Relaxed structures from a DFT study of atomic N adsorbed on chlorinated monoclinic HfO2(-111), with 2.3 terminal Cl and 6.9 bridging Cl per nm²

They can include metastable forms and reference structures, such as a clean host or a free molecule. Learned potentials proposed many of the starting structures, and made any amorphous part.

A slab (Cl24Hf36NO60, net moment 1 μB), relaxed in r2SCAN+rVV10 with the first 42 atoms held:
121
Lattice="11.8704 0 0 -4.9449 11.0328 0 0 0 28" pbc="T T F"
Cl 4.511 2.11 5
Cl -1.092 5.788 5.001
Cl 5.171 9.465 5
Cl -0.351 2.509 5.469
Cl 5.913 6.187 5.468
Cl 0.31 9.863 5.469
Cl 7.944 3.608 5.684
Cl 2.34 7.286 5.684
Cl -3.265 10.963 5.684
Cl 7.888 0.628 5.99
Cl 2.283 4.305 5.99
Cl -3.322 7.982 5.99
O 10.39 0.469 7.192
Hf 9.594 2.335 7.177
O 4.785 4.146 7.191
Hf 3.989 6.012 7.177
O -0.821 7.824 7.192
Hf -1.616 9.69 7.177
Hf 3.752 2.41 7.281
Hf -1.853 6.087 7.281
Hf 4.412 9.765 7.281
O 4.139 0.48 7.472
O -1.466 4.158 7.473
O 4.799 7.835 7.473
Hf 6.124 0.074 7.667
Hf 0.519 3.752 7.667
Hf 6.784 7.429 7.666
O 1.78 2.051 7.759
O 8.045 5.729 7.76
O 2.44 9.406 7.759
Hf 0.452 0.42 7.875
Hf 6.717 4.098 7.874
Hf 1.112 7.775 7.874
O 5.896 2.092 8.122
O 0.29 5.77 8.122
O 6.556 9.447 8.122
O -0.585 2.196 8.509
O 5.681 5.873 8.509
O 0.076 9.551 8.509
O 8.383 2.891 8.671
O 2.777 6.569 8.671
O -2.828 10.246 8.671
O 3.764 2.923 9.394
O -1.848 6.598 9.389
O 4.422 10.277 9.39
O 6.627 0.191 9.749
O 1.019 3.872 9.745
O 7.284 7.543 9.747
O 0.226 0.292 9.982
O 6.491 3.963 9.988
O 0.892 7.641 9.988
Hf 5.439 2.024 10.29
Hf -0.168 5.712 10.279
Hf 6.105 9.388 10.286
O 4.193 0.406 10.445
O -1.417 4.089 10.447
O 4.854 7.762 10.454
Hf -0.279 2.319 10.616
Hf 5.994 5.991 10.623
Hf 0.389 9.669 10.629
Hf 8.524 3.479 10.667
Hf 2.926 7.151 10.669
Hf -2.684 10.828 10.663
O 9.669 1.694 10.831
O 4.071 5.359 10.838
O -1.537 9.045 10.807
Hf 8.432 0.058 10.982
Hf 2.823 3.735 10.98
Hf -2.787 7.427 10.981
O 1.746 1.828 11.28
O 8.016 5.496 11.296
O 2.431 9.167 11.293
O 7.237 1.91 11.52
O 1.634 5.58 11.521
O -3.965 9.273 11.502
O 4.476 2.798 11.91
O -1.112 6.519 11.881
O 5.167 10.205 11.886
O -0.13 2.917 12.64
O 6.135 6.577 12.646
O 0.556 10.248 12.632
O -2.359 10.971 12.742
O 8.84 3.588 12.754
O 3.245 7.254 12.755
O 7.983 0.002 13.147
O -3.248 7.353 13.142
O 2.376 3.675 13.154
Hf 1.538 1.685 13.387
Hf 7.806 5.356 13.414
Hf 2.205 9.034 13.408
O 0.219 0.062 13.529
O 6.458 3.732 13.522
O 0.876 7.406 13.503
Hf 7.729 2.024 13.57
Hf 2.13 5.701 13.575
Hf -3.465 9.378 13.6
O -1.462 8.967 13.695
O 9.718 1.626 13.816
O 4.113 5.292 13.834
Hf 4.476 3.354 14.011
Hf -1.103 7.049 13.96
Hf 5.162 10.724 13.993
Hf -1.358 3.447 14.14
O -2.146 5.309 14.122
Hf 4.915 7.119 14.145
O 4.132 8.982 14.107
Hf -0.711 10.809 14.139
O 3.384 1.62 14.255
Cl 5.976 1.456 15.252
Cl 0.368 5.16 15.278
Cl 6.653 8.853 15.294
N -2.474 10.366 15.39
Cl 0.34 2.165 15.601
Cl 6.594 5.865 15.611
Cl 0.944 9.512 15.605
Cl 8.587 3.259 15.816
Cl 2.981 6.949 15.814
Cl -1.892 7.435 16.236
Cl 3.844 3.694 16.328
Cl 4.418 11.021 16.285
Cl -2.835 10.712 16.941

A slab (Cl24Hf36NO60, net moment 1 μB), relaxed in r2SCAN+rVV10 with the first 42 atoms held:
121
Lattice="11.8704 0 0 -4.9449 11.0328 0 0 0 28" pbc="T T F"
Cl 4.511 2.11 5
Cl -1.092 5.788 5.001
Cl 5.171 9.465 5
Cl -0.351 2.509 5.469
Cl 5.913 6.187 5.468
Cl 0.31 9.863 5.469
Cl 7.944 3.608 5.684
Cl 2.34 7.286 5.684
Cl -3.265 10.963 5.684
Cl 7.888 0.628 5.99
Cl 2.283 4.305 5.99
Cl -3.322 7.982 5.99
O 10.39 0.469 7.192
Hf 9.594 2.335 7.177
O 4.785 4.146 7.191
Hf 3.989 6.012 7.177
O -0.821 7.824 7.192
Hf -1.616 9.69 7.177
Hf 3.752 2.41 7.281
Hf -1.853 6.087 7.281
Hf 4.412 9.765 7.281
O 4.139 0.48 7.472
O -1.466 4.158 7.473
O 4.799 7.835 7.473
Hf 6.124 0.074 7.667
Hf 0.519 3.752 7.667
Hf 6.784 7.429 7.666
O 1.78 2.051 7.759
O 8.045 5.729 7.76
O 2.44 9.406 7.759
Hf 0.452 0.42 7.875
Hf 6.717 4.098 7.874
Hf 1.112 7.775 7.874
O 5.896 2.092 8.122
O 0.29 5.77 8.122
O 6.556 9.447 8.122
O -0.585 2.196 8.509
O 5.681 5.873 8.509
O 0.076 9.551 8.509
O 8.383 2.891 8.671
O 2.777 6.569 8.671
O -2.828 10.246 8.671
O 3.758 2.924 9.388
O -1.845 6.595 9.387
O 4.421 10.277 9.384
O 6.623 0.19 9.747
O 7.286 7.538 9.749
O 1.016 3.873 9.751
O 0.228 0.29 9.985
O 6.495 3.966 9.986
O 0.89 7.647 9.983
Hf 5.436 2.034 10.283
Hf -0.167 5.712 10.281
Hf 6.1 9.383 10.284
O 4.852 7.76 10.443
O 4.191 0.412 10.45
O -1.415 4.085 10.455
Hf -0.275 2.314 10.625
Hf 5.992 5.991 10.625
Hf 0.386 9.673 10.623
Hf 8.527 3.474 10.671
Hf 2.923 7.159 10.665
Hf -2.684 10.837 10.664
O 9.673 1.686 10.848
O 4.065 5.373 10.831
O -1.539 9.049 10.825
Hf 8.436 0.052 10.98
Hf 2.822 3.744 10.982
Hf -2.781 7.417 10.979
O 1.747 1.828 11.294
O 8.021 5.487 11.303
O 2.41 9.177 11.298
O 7.234 1.906 11.516
O 1.637 5.6 11.517
O -3.969 9.265 11.506
O 4.49 2.847 11.882
O -1.102 6.527 11.879
O 5.155 10.168 11.88
O 6.139 6.58 12.645
O 0.538 10.27 12.646
O -0.155 2.881 12.655
O -2.373 10.948 12.744
O 8.847 3.565 12.761
O 3.252 7.296 12.762
O 7.983 0.006 13.139
O 2.353 3.69 13.142
O -3.233 7.353 13.13
Hf 1.533 1.679 13.414
Hf 7.806 5.353 13.417
Hf 2.208 9.048 13.416
O 0.196 0.062 13.501
O 6.465 3.732 13.496
O 0.87 7.432 13.5
Hf 7.716 2.026 13.567
Hf 2.122 5.714 13.571
Hf -3.489 9.38 13.556
O 4.1 5.308 13.796
O -1.503 8.984 13.796
O 9.677 1.625 13.954
Hf 4.487 3.379 13.988
Hf -1.111 7.055 13.98
Hf 5.153 10.731 14.026
O 3.457 1.637 14.104
O -2.14 5.309 14.093
Hf 4.904 7.129 14.14
Hf -0.711 10.805 14.129
Hf -1.356 3.449 14.162
O 4.098 9.007 14.227
Cl 6.687 8.714 15.226
Cl 5.968 1.478 15.268
Cl 0.364 5.189 15.266
Cl 0.378 2.239 15.605
Cl 6.519 5.787 15.608
Cl 0.93 9.512 15.613
Cl 8.576 3.328 15.843
Cl 2.98 6.912 15.823
Cl -2.647 10.621 15.794
N 5.495 11.009 16.161
Cl 3.756 3.661 16.281
Cl -1.871 7.343 16.267
Cl 3.832 11.028 16.483
